Relaxed structures from a DFT study of interstitial H near the interface of amorphous Al2O3 on amorphous InGaZn4O7

They can include metastable forms and reference structures, such as a clean host or a free molecule. Learned potentials proposed many of the starting structures, and made any amorphous part.

A periodic cell (Al52Ga11HIn11O155Zn44, charge +1), relaxed in r2SCAN:
274
Lattice="11 0 0 0 11 0 0 0 25.5228" pbc="T T T"
Al 3.624 1.354 0.048
Zn 3.558 4.385 0.054
Zn 0.555 1.327 0.213
O 5.51 3.884 0.176
O 8.565 7.756 0.181
Al 10.687 4.571 0.353
Zn 2.249 6.974 0.391
Zn 10.518 7.9 0.444
Zn 5.091 8.643 0.392
Ga 6.646 0.503 0.52
O 7.006 9.733 0.588
In 7.567 5.82 0.676
O 3.21 8.847 0.799
Zn 8.615 2.313 1.422
O 2.987 5.596 1.443
O 6.012 7.202 1.436
O 3.947 1.879 1.705
O 10.417 1.558 1.834
O 6.871 1.37 2.126
O 7.752 3.986 2.068
O 10.846 4.468 2.145
O 0.872 7.605 2.087
In 7.742 8.456 2.131
In 5.696 3.195 2.277
Zn 4.458 6.52 2.379
Zn 1.345 5.697 2.577
O 8.694 6.602 2.57
Zn 2.36 8.9 2.633
Zn 10.7 10.898 2.795
Ga 3.044 0.955 3.048
O 9.534 9.361 2.972
O 1.662 10.683 3.04
Zn 0.322 2.775 3.172
O 4.867 4.877 3.318
Zn 10.479 7.676 3.515
In 8.934 4.818 3.641
O 3.795 7.909 3.62
O 6.949 9.586 3.667
Zn 6.311 0.617 3.847
O 2.15 2.43 3.806
O 4.397 10.98 3.814
O 5.465 2.505 4.394
O 1.94 5.47 4.443
Zn 5.249 8.97 4.445
Ga 8.646 10.019 4.619
O 10.186 3.371 4.711
In 3.417 3.849 4.651
O 10.28 0.171 4.798
Zn 5.733 5.769 4.818
O 0.93 8.389 4.83
O 9.942 6.324 5.039
Zn 2.607 7.298 5.067
Zn 1.046 10.342 5.159
O 7.553 5.022 5.271
O 7.664 0.447 5.361
O 6.346 7.396 5.572
Zn 4.308 0.57 5.682
In 0.363 4.838 5.741
O 8.908 8.658 5.843
Zn 9.415 1.588 5.909
Ga 8.121 6.866 5.912
O 4.638 4.677 6.074
O 2.447 0.265 6.158
In 6.441 3.257 6.175
O 5.038 9.782 6.211
O 1.818 3.587 6.636
In 10.766 7.975 6.574
O 3.267 7.733 6.821
Zn 6.636 10.813 6.911
Zn 1.499 1.661 6.978
O 5.4 1.477 7.053
O 8.182 2.482 7.147
Zn 5.356 8.169 7.24
O 0.558 6.181 7.422
Zn 2.862 9.626 7.363
O 0.809 9.489 7.475
O 10.696 1.503 7.582
O 8.699 6.858 7.736
Zn 4.671 5.167 7.932
O 6.222 4.064 8.209
Zn 2.314 6.84 8.202
O 6.744 9.63 8.432
Zn 9.671 2.879 8.528
Ga 1.95 3.843 8.489
O 5.574 6.786 8.549
Zn 4.217 1.204 8.563
Zn 0.044 10.849 8.593
Zn 6.944 2.366 8.786
Zn 7.277 5.639 8.837
O 2.544 2.133 8.871
Zn 10.212 5.735 8.914
O 3.845 10.315 8.922
O 3.093 5.144 9.062
In 8.338 8.496 9.117
O 8.765 4.482 9.35
O 0.376 4.02 9.395
O 9.491 10.149 9.642
O 2.383 7.694 9.876
O 5.627 1.449 9.958
O 8.523 2.057 10.067
Zn 5.662 10.253 10.059
O 10.389 7.174 10.213
O 1.141 10.972 10.228
O 7.513 7.094 10.422
Zn 5.532 7.33 10.402
In 2.82 9.616 10.666
Ga 8.513 0.366 10.757
In 2.107 1.709 10.932
Zn 3.472 5.247 11.03
Ga 1.027 7.282 11.016
Ga 8.389 3.7 11.092
Zn 0.368 4.394 11.346
O 4.736 8.869 11.259
Zn 10.743 9.963 11.332
O 7.128 10.39 11.34
Ga 5.325 2.527 11.407
O 6.574 3.905 11.396
O 3.617 3.283 11.505
Zn 8.951 6.951 11.734
O 3.446 0.343 11.801
O 9.579 4.952 11.834
O 4.919 6.155 11.934
O 1.655 5.784 11.992
O 1.16 8.826 12.008
O 9.724 0.386 12.134
O 0.69 2.649 12.144
O 9.36 8.654 12.63
Zn 6.419 5.3 12.8
O 8.48 2.683 12.913
Ga 10.161 1.913 13.048
H 2.949 4.077 12.963
Zn 4.723 7.858 12.973
Zn 7.715 9.607 13.001
O 5.588 1.652 13.155
Al 4.076 0.517 13.403
O 7.971 6.204 13.624
Zn 10.982 8.641 13.656
Zn 9.632 5.239 13.785
O 2.782 4.41 13.879
Al 1.933 6.086 13.917
O 2.986 7.519 13.856
Ga 7.139 2.4 14.123
O 6.335 8.349 14.091
Zn 1.481 2.609 14.187
O 0.186 6.74 14.168
O 3.135 1.655 14.28
Zn 4.408 3.101 14.283
O 4.209 9.988 14.346
O 0.095 1.226 14.42
O 10.678 3.816 14.408
O 6.185 4.049 14.395
O 7.201 10.677 14.599
O 1.24 9.637 14.816
Al 2.845 8.899 14.93
Al 7.553 7.318 14.96
Al 5.788 9.778 15.252
Al 0.343 10.981 15.556
O 7.827 1.894 15.784
O 1.741 5.79 15.796
O 9.024 7.801 15.841
Al 8.132 0.173 15.989
O 4.293 5.65 16.026
Al 0.189 6.706 15.979
O 9.705 10.384 15.961
Al 10.849 3.846 16.133
Al 5.918 4.815 16.084
O 6.73 6.425 16.21
O 1.579 3.209 16.25
O 4.547 3.234 16.251
Al 2.97 4.413 16.305
O 5.329 0.169 16.567
O 10.141 5.452 16.623
O 3.162 8.338 16.571
O 6.368 8.917 16.7
O 0.902 0.524 17.05
O 7.431 4.2 16.982
O 0.352 8.159 17.03
Al 9.731 8.925 16.97
Al 4.857 1.76 17.19
O 9.902 2.929 17.238
Al 8.003 2.566 17.515
Al 3.586 6.526 17.469
Al 1.629 1.962 17.559
Al 8.622 5.358 17.589
O 7.745 10.997 17.733
Al 6.456 7.468 17.796
Al 1.916 8.64 17.834
O 3.29 1.514 17.981
O 3.047 4.783 18.013
Al 6.096 10.243 17.989
O 6.207 2.36 18.216
O 5.079 6.534 18.454
O 7.824 6.61 18.553
O 2.444 7.205 18.642
O 9.5 9.413 18.665
O 2.228 10.027 18.833
O 1.115 2.941 18.93
O 8.827 1.893 19.057
Al 10.229 3.073 19.111
O 9.189 4.568 19.133
O 5.981 8.814 19.083
Al 8.958 0.132 19.233
O 5.116 0.149 19.33
Al 3.348 0.313 19.279
Al 2.522 4.188 19.571
Al 5.782 3.101 19.742
O 3.98 3.108 20.12
O 6.482 4.698 20.072
O 1.125 5.307 20.087
Al 5.208 5.922 20.114
O 0.735 8.405 20.141
Al 10.006 8.497 20.074
Al 8.193 5.625 20.18
O 10.688 0.249 20.264
Al 2.021 6.966 20.352
Al 1.186 10.136 20.435
O 9.345 6.988 20.486
Al 5.051 8.636 20.587
O 7.777 10.804 20.556
O 3.577 5.576 20.652
O 2.459 0.402 20.802
Al 6.132 0.341 20.885
O 10.539 3.026 20.947
O 3.318 8.334 20.989
O 5.947 2.07 21.163
O 5.869 7.155 21.206
Al 0.547 4.378 21.44
Al 10.753 1.427 21.676
O 9.531 9.184 21.653
O 5.306 9.983 21.666
Al 4.301 2.621 21.861
O 2.176 3.775 22.029
O 8.37 5.55 22.046
O 1.835 6.648 22.156
Al 9.034 7.297 22.212
Al 8.421 10.483 22.235
O 0.958 10.061 22.369
O 9.243 1.129 22.529
Al 3.286 5.334 22.526
Al 2.361 0.313 22.595
O 3.981 1.139 22.769
O 4.722 4.084 22.82
Al 2.979 8.07 22.768
O 1.081 1.613 22.934
O 6.847 0.317 22.993
O 10.777 4.816 22.982
O 7.637 7.942 23.02
Al 5.981 7.218 23.106
O 4.216 6.825 23.172
O 10.442 7.494 23.296
O 7.551 3.375 23.409
Al 8.948 4.58 23.363
Al 10.626 9.31 23.394
Al 5.077 10.56 23.398
O 3.263 9.846 23.501
Al 7.906 1.657 23.559
Al 0.824 6.356 23.678
Al 1.649 3.257 23.772
O 8.974 9.95 23.905
Al 6.04 4.215 24.017
O 2.277 5.082 24.093
O 5.756 8.868 24.106
O 6.543 5.877 24.224
O 1.945 7.864 24.247
Al 7.708 8.894 24.568
O 3.036 2.734 24.743
Al 2.126 9.572 25.03
O 5.053 0.416 25.091
O 0.404 3.154 25.111
O 9.073 4.724 25.144
O 0.303 9.542 25.105
O 8.021 1.472 25.284
O 0.346 6.14 25.442
O 2.18 0.325 25.515

A periodic cell (Al52Ga11HIn11O155Zn44, charge +1), relaxed in r2SCAN:
274
Lattice="11 0 0 0 11 0 0 0 25.5228" pbc="T T T"
O 2.169 0.325 0
Al 3.615 1.353 0.056
Zn 3.563 4.397 0.052
Zn 0.549 1.334 0.218
O 5.52 3.906 0.171
O 8.549 7.747 0.169
Al 10.673 4.58 0.36
Zn 2.234 6.973 0.389
Zn 10.504 7.903 0.444
Zn 5.08 8.636 0.388
Ga 6.636 0.497 0.516
O 6.989 9.725 0.586
In 7.548 5.809 0.664
O 3.199 8.843 0.794
Zn 8.614 2.303 1.422
O 2.986 5.601 1.446
O 6.007 7.194 1.43
O 3.953 1.876 1.711
O 10.418 1.557 1.844
O 6.87 1.366 2.121
O 7.76 3.983 2.068
O 0.871 7.601 2.089
In 7.744 8.448 2.126
O 10.846 4.474 2.151
In 5.701 3.196 2.276
Zn 4.459 6.517 2.385
Zn 1.352 5.697 2.59
O 8.703 6.603 2.57
Zn 2.36 8.895 2.639
Zn 10.718 10.896 2.807
O 9.54 9.363 2.964
Ga 3.052 0.953 3.058
O 1.674 10.68 3.05
Zn 0.336 2.776 3.174
O 4.879 4.878 3.328
Zn 10.483 7.678 3.524
In 8.952 4.818 3.64
O 3.798 7.906 3.625
O 6.955 9.576 3.665
Zn 6.324 0.611 3.843
O 2.163 2.431 3.816
O 4.411 10.977 3.816
O 5.477 2.504 4.394
Zn 5.254 8.967 4.443
O 1.956 5.458 4.453
Ga 8.657 10.01 4.614
O 10.209 3.367 4.718
In 3.44 3.844 4.664
O 10.295 0.161 4.805
Zn 5.748 5.763 4.833
O 0.943 8.378 4.837
O 9.964 6.311 5.05
Zn 2.619 7.291 5.079
Zn 1.05 10.329 5.202
O 7.571 5.017 5.274
O 7.675 0.438 5.354
O 6.37 7.391 5.575
Zn 4.328 0.567 5.681
In 0.386 4.825 5.758
O 8.934 8.647 5.829
Zn 9.447 1.578 5.907
Ga 8.145 6.862 5.918
O 4.657 4.668 6.097
O 2.473 0.268 6.169
In 6.467 3.25 6.171
O 5.042 9.767 6.216
In 10.784 7.959 6.59
O 1.849 3.587 6.674
O 3.288 7.712 6.834
Zn 6.651 10.792 6.899
O 5.428 1.467 7.048
Zn 1.531 1.662 6.994
O 8.222 2.478 7.132
Zn 5.379 8.144 7.234
O 0.598 6.172 7.437
O 0.829 9.502 7.449
Zn 2.895 9.612 7.361
O 10.734 1.489 7.599
O 8.745 6.87 7.745
Zn 4.697 5.121 7.975
O 6.264 4.037 8.212
Zn 2.368 6.805 8.229
O 6.775 9.609 8.417
Zn 9.718 2.871 8.527
Ga 1.993 3.84 8.529
O 5.611 6.757 8.539
Zn 4.246 1.193 8.557
Zn 0.083 10.834 8.618
Zn 7.003 2.332 8.761
Zn 7.32 5.62 8.835
O 2.596 2.137 8.928
Zn 10.261 5.728 8.931
O 3.874 10.31 8.919
O 3.141 5.122 9.146
In 8.365 8.5 9.141
O 8.816 4.471 9.34
O 0.42 4.015 9.43
O 9.553 10.124 9.681
O 5.695 1.395 9.927
O 2.395 7.719 9.871
Zn 5.72 10.239 10.045
O 8.572 2.035 10.055
O 10.447 7.142 10.253
O 1.179 10.965 10.256
O 7.542 7.077 10.428
Zn 5.541 7.287 10.385
In 2.859 9.623 10.666
Ga 8.59 0.362 10.793
In 2.15 1.702 10.982
Ga 1.088 7.268 11.044
Ga 8.441 3.674 11.082
Zn 3.493 5.125 11.186
O 4.778 8.86 11.229
O 6.62 3.903 11.336
O 7.202 10.352 11.323
Ga 5.437 2.468 11.376
Zn 0.415 4.399 11.374
Zn 10.814 9.975 11.402
O 3.748 3.21 11.625
Zn 8.995 6.944 11.727
O 9.613 4.935 11.843
O 3.455 0.318 11.852
O 4.946 6.156 11.953
O 1.713 5.778 12.057
O 1.223 8.794 12.066
O 9.795 0.417 12.173
O 0.749 2.669 12.185
Zn 6.493 5.307 12.733
O 9.405 8.64 12.651
O 8.462 2.638 12.87
Zn 4.766 7.898 12.933
Zn 7.756 9.596 13.004
O 5.647 1.6 13.108
Ga 10.187 1.972 13.124
Al 4.123 0.539 13.437
O 7.996 6.221 13.612
Zn 0.006 8.58 13.686
Zn 9.637 5.245 13.793
Zn 4.281 3.307 13.91
Al 1.952 6.054 13.962
O 3.112 7.438 13.982
Ga 7.109 2.392 14.083
Zn 1.582 2.632 14.15
O 6.344 8.339 14.093
O 2.701 4.438 14.249
O 0.215 6.663 14.234
O 6.162 4.056 14.303
O 4.219 9.972 14.342
O 0.205 1.217 14.412
O 3.25 1.689 14.356
O 10.52 3.71 14.396
O 7.212 10.66 14.582
O 1.248 9.593 14.835
Al 7.552 7.303 14.962
Al 2.866 8.902 14.961
H 4.18 6.382 15.185
Al 5.8 9.781 15.243
Al 0.355 10.962 15.551
O 7.799 1.901 15.747
O 4.296 5.763 15.931
O 9.017 7.771 15.869
O 9.695 10.386 15.932
Al 8.128 0.19 15.963
Al 5.957 4.714 16.031
O 1.819 6.006 16.013
Al 10.735 3.74 16.114
Al 2.876 4.396 16.138
Al 0.179 6.707 16.061
O 4.589 3.353 16.189
O 6.681 6.384 16.164
O 1.467 3.214 16.256
O 5.324 0.188 16.538
O 10.132 5.393 16.608
O 3.163 8.378 16.616
O 6.381 8.921 16.688
O 7.447 4.168 16.952
Al 9.694 8.945 16.974
O 0.887 0.493 17.061
Al 4.819 1.82 17.077
O 0.31 8.196 17.065
O 9.84 2.841 17.265
Al 1.588 1.959 17.541
Al 7.951 2.513 17.527
Al 3.405 6.513 17.452
Al 8.605 5.344 17.582
O 7.729 0.056 17.714
Al 6.384 7.453 17.766
O 3.274 1.539 17.918
O 3.056 4.747 17.899
Al 1.882 8.68 17.855
Al 6.069 10.268 17.977
O 6.152 2.367 18.175
O 4.982 6.523 18.382
O 7.758 6.587 18.517
O 2.354 7.214 18.655
O 9.449 9.443 18.663
O 1.087 2.939 18.918
O 2.224 10.054 18.852
O 5.916 8.812 19.046
O 8.752 1.92 19.124
Al 10.187 3.065 19.131
O 9.179 4.584 19.129
O 5.094 0.157 19.329
Al 8.926 0.156 19.251
Al 3.334 0.369 19.263
Al 2.498 4.192 19.478
Al 5.733 3.099 19.711
O 6.44 4.702 20.036
O 3.93 3.108 20.08
O 1.117 5.288 20.075
Al 5.169 5.936 20.057
O 0.701 8.429 20.146
Al 9.973 8.53 20.069
Al 8.154 5.634 20.162
O 10.662 0.263 20.256
Al 1.986 6.968 20.362
Al 1.173 10.158 20.434
O 9.274 7.029 20.452
O 3.549 5.58 20.619
Al 5.011 8.652 20.569
O 7.739 10.795 20.557
O 2.435 0.445 20.796
Al 6.098 0.355 20.89
O 10.534 3.019 20.954
O 3.281 8.342 20.985
O 5.892 2.084 21.143
O 5.837 7.16 21.165
Al 0.568 4.352 21.438
Al 10.737 1.42 21.689
O 9.517 9.201 21.657
O 5.276 9.986 21.662
Al 4.233 2.643 21.842
O 2.194 3.753 22.048
O 8.374 5.549 22.025
O 1.817 6.638 22.152
Al 9.015 7.302 22.193
Al 8.387 10.481 22.237
O 0.935 10.087 22.362
O 9.22 1.124 22.527
Al 3.278 5.336 22.514
Al 2.342 0.329 22.594
O 3.956 1.154 22.769
O 4.708 4.093 22.805
Al 2.962 8.075 22.764
O 6.818 0.331 22.981
O 1.058 1.622 22.953
O 10.783 4.805 22.975
O 7.615 7.951 22.994
Al 5.963 7.222 23.077
O 4.202 6.832 23.151
Al 8.948 4.58 23.348
O 10.426 7.493 23.275
O 7.544 3.381 23.395
Al 10.601 9.315 23.383
Al 5.053 10.567 23.395
O 3.241 9.853 23.497
Al 7.887 1.663 23.554
Al 0.808 6.355 23.674
Al 1.642 3.267 23.791
O 8.945 9.949 23.906
Al 6.031 4.222 23.996
O 2.272 5.091 24.094
O 5.74 8.869 24.098
O 6.531 5.885 24.197
O 1.931 7.865 24.239
Al 7.685 8.884 24.561
O 3.029 2.741 24.762
Al 2.111 9.573 25.028
O 5.04 0.416 25.089
O 0.397 3.163 25.127
O 9.065 4.729 25.132
O 0.286 9.541 25.093
O 8.006 1.474 25.279
O 0.331 6.147 25.438

A periodic cell (Al52Ga11HIn11O155Zn44, charge -1), relaxed in r2SCAN:
274
Lattice="11 0 0 0 11 0 0 0 25.5228" pbc="T T T"
Al 3.62 1.359 0.045
Zn 3.563 4.408 0.052
Zn 0.55 1.333 0.21
O 5.517 3.905 0.176
O 8.558 7.753 0.17
Al 10.679 4.583 0.354
Zn 2.233 6.984 0.394
Zn 5.08 8.636 0.376
Ga 6.643 0.502 0.52
Zn 10.51 7.911 0.458
O 7.004 9.733 0.574
In 7.554 5.813 0.673
O 3.203 8.853 0.792
Zn 8.612 2.298 1.442
O 2.978 5.607 1.443
O 5.992 7.2 1.426
O 3.948 1.868 1.705
O 10.416 1.549 1.831
O 6.865 1.364 2.127
O 7.75 3.975 2.068
O 10.843 4.47 2.143
O 0.862 7.603 2.097
In 7.739 8.449 2.115
In 5.689 3.192 2.282
Zn 4.45 6.518 2.393
Zn 1.341 5.699 2.592
O 8.655 6.583 2.553
Zn 2.355 8.902 2.636
Zn 10.732 10.883 2.801
O 9.537 9.358 2.927
O 1.669 10.679 2.994
Ga 3.037 0.947 3.053
Zn 0.317 2.768 3.167
O 4.841 4.867 3.32
Zn 10.469 7.685 3.546
In 8.921 4.81 3.647
O 3.779 7.909 3.622
O 6.942 9.609 3.619
O 2.146 2.428 3.793
O 4.387 10.985 3.829
Zn 6.288 0.638 3.869
O 5.494 2.519 4.381
O 1.941 5.46 4.45
Zn 5.272 8.945 4.419
Ga 8.629 10.025 4.575
O 10.173 3.342 4.7
In 3.403 3.828 4.686
O 10.268 0.159 4.778
Zn 5.72 5.725 4.83
O 0.889 8.347 4.862
O 9.943 6.273 5.011
Zn 2.584 7.306 5.078
O 7.548 5.006 5.29
Zn 0.947 10.274 5.301
O 7.668 0.446 5.35
O 6.332 7.38 5.502
Zn 4.273 0.476 5.722
In 0.36 4.802 5.738
O 8.905 8.615 5.72
Zn 9.415 1.576 5.912
Ga 8.093 6.859 5.897
O 4.637 4.648 6.099
O 2.426 0.188 6.184
In 6.429 3.225 6.203
O 5.128 9.762 6.176
O 1.826 3.54 6.601
In 10.692 7.9 6.622
O 3.243 7.754 6.827
Zn 6.663 10.82 6.931
O 5.371 1.45 7.032
Zn 1.518 1.614 7.001
O 8.18 2.455 7.156
Zn 5.333 8.171 7.208
O 0.561 6.125 7.418
O 0.706 9.508 7.405
Zn 2.753 9.582 7.484
O 10.696 1.486 7.567
O 8.787 6.929 7.694
Zn 4.68 5.12 7.987
O 6.229 4.025 8.234
Zn 2.33 6.766 8.189
O 5.638 6.766 8.439
O 6.775 9.645 8.45
Zn 9.696 2.872 8.546
Ga 1.951 3.785 8.47
Zn 4.242 1.153 8.593
Zn 0.043 10.853 8.627
O 2.54 2.069 8.834
Zn 6.991 2.346 8.817
Zn 7.277 5.614 8.9
O 3.859 10.262 8.935
O 3.066 5.098 9.034
Zn 10.226 5.71 8.959
In 8.358 8.51 9.16
O 8.768 4.474 9.345
O 0.377 3.971 9.374
O 9.524 10.149 9.668
O 2.311 7.74 9.793
O 5.686 1.383 9.941
O 8.567 2.056 10.076
Zn 5.722 10.22 10.125
O 10.407 7.145 10.244
O 1.182 10.913 10.215
Zn 5.496 7.317 10.292
O 7.529 7.083 10.399
In 2.885 9.55 10.733
Ga 8.596 0.385 10.815
In 2.128 1.641 10.95
Ga 1.067 7.238 11.029
Zn 3.381 5.029 11.115
Ga 8.402 3.672 11.151
Zn 0.405 4.364 11.347
O 4.808 8.819 11.302
Ga 5.391 2.481 11.394
O 3.658 3.12 11.41
O 6.596 3.895 11.424
Zn 10.792 9.93 11.377
O 7.217 10.384 11.36
O 4.862 6.051 11.569
O 3.446 0.271 11.835
O 9.62 4.906 11.823
Zn 8.941 6.949 11.768
O 1.673 5.742 12.013
O 1.222 8.78 12.023
O 9.842 0.418 12.147
O 0.739 2.643 12.144
O 9.46 8.682 12.615
Zn 6.3 5.335 12.85
O 8.478 2.587 12.901
Zn 4.83 7.576 12.98
Zn 7.801 9.628 13.034
O 5.613 1.595 13.1
Ga 10.213 1.958 13.12
Al 4.112 0.517 13.417
O 8.087 6.248 13.577
Zn 0.069 8.583 13.675
Zn 9.691 5.25 13.776
O 3.016 7.526 13.84
H 5.472 6.307 13.934
Al 2.019 6.066 14.014
Ga 7.135 2.286 14.129
Zn 1.591 2.714 14.13
Zn 4.354 3.232 14.124
O 6.546 8.483 14.114
O 2.766 4.432 14.227
O 0.243 6.675 14.209
O 3.194 1.661 14.292
O 0.23 1.245 14.419
O 10.589 3.736 14.396
O 6.245 3.944 14.387
O 4.276 9.993 14.358
O 7.245 10.836 14.592
O 1.294 9.622 14.833
Al 7.639 7.32 14.93
Al 2.922 8.902 14.919
Al 5.869 9.823 15.224
Al 0.416 10.994 15.55
O 7.893 1.94 15.824
O 9.118 7.81 15.851
Al 8.191 0.233 16.01
Al 5.934 4.797 16.027
O 1.823 6.008 15.979
Al 0.18 6.735 16.031
O 9.749 10.423 15.961
Al 10.788 3.798 16.12
O 4.375 5.695 16.059
O 4.563 3.256 16.187
Al 2.98 4.45 16.159
O 6.892 6.4 16.233
O 1.516 3.266 16.275
O 5.358 0.203 16.564
O 10.115 5.432 16.591
O 3.219 8.403 16.584
O 6.386 8.943 16.699
O 7.394 4.189 17.019
Al 9.768 8.973 16.978
O 0.932 0.534 17.067
Al 4.846 1.806 17.128
O 0.367 8.205 17.075
O 9.898 2.89 17.273
Al 3.529 6.506 17.425
Al 1.625 2.008 17.539
Al 7.988 2.582 17.548
Al 8.539 5.43 17.517
O 7.766 0.018 17.745
Al 6.437 7.491 17.786
Al 1.958 8.668 17.811
O 3.292 1.546 17.962
O 3.064 4.752 17.955
Al 6.096 10.271 17.971
O 6.182 2.348 18.225
O 5.042 6.593 18.452
O 7.792 6.643 18.588
O 2.439 7.224 18.642
O 9.509 9.442 18.68
O 2.23 10.039 18.851
O 1.113 2.941 18.953
O 8.802 1.923 19.112
Al 10.213 3.105 19.108
O 9.175 4.603 19.087
O 5.999 8.85 19.084
Al 8.953 0.157 19.244
O 5.095 0.149 19.333
Al 3.335 0.35 19.261
Al 2.51 4.19 19.497
Al 5.752 3.114 19.731
O 3.953 3.117 20.121
O 6.462 4.708 20.07
O 1.139 5.311 20.081
Al 8.193 5.641 20.149
Al 5.2 5.949 20.085
Al 10.016 8.511 20.075
O 0.74 8.418 20.185
O 10.689 0.266 20.279
Al 2.031 6.977 20.342
Al 1.193 10.151 20.434
O 9.362 6.996 20.483
Al 5.051 8.659 20.57
O 7.77 10.824 20.569
O 3.58 5.593 20.652
O 2.46 0.423 20.808
Al 6.114 0.355 20.853
O 10.527 3.054 20.956
O 3.323 8.35 20.995
O 5.92 2.077 21.16
O 5.862 7.174 21.2
Al 0.568 4.385 21.435
Al 10.746 1.451 21.675
O 9.525 9.197 21.656
O 5.311 10 21.667
Al 4.273 2.635 21.855
O 8.369 5.559 22.033
O 2.183 3.778 22.054
O 1.838 6.651 22.154
Al 9.035 7.305 22.201
Al 8.413 10.497 22.238
O 0.958 10.078 22.386
O 9.241 1.143 22.539
Al 3.286 5.343 22.516
Al 2.353 0.328 22.599
O 3.967 1.157 22.787
O 4.716 4.088 22.825
Al 2.982 8.077 22.763
O 1.071 1.63 22.94
O 6.847 0.326 23.019
O 10.785 4.828 22.979
O 7.637 7.948 23.012
Al 5.978 7.226 23.087
O 4.216 6.831 23.176
Al 8.952 4.591 23.348
O 10.44 7.502 23.291
O 7.551 3.385 23.407
Al 10.621 9.318 23.39
Al 5.077 10.574 23.393
O 3.267 9.85 23.499
Al 7.903 1.668 23.567
Al 0.823 6.366 23.674
Al 1.647 3.273 23.782
O 8.972 9.957 23.908
Al 6.039 4.225 24.008
O 2.278 5.1 24.101
O 5.755 8.872 24.097
O 6.541 5.886 24.212
O 1.942 7.872 24.241
Al 7.703 8.897 24.56
O 3.028 2.751 24.764
Al 2.122 9.577 25.019
O 5.048 0.419 25.093
O 0.397 3.165 25.116
O 9.07 4.735 25.133
O 0.298 9.543 25.107
O 8.017 1.483 25.292
O 0.337 6.152 25.44
O 2.174 0.335 25.485
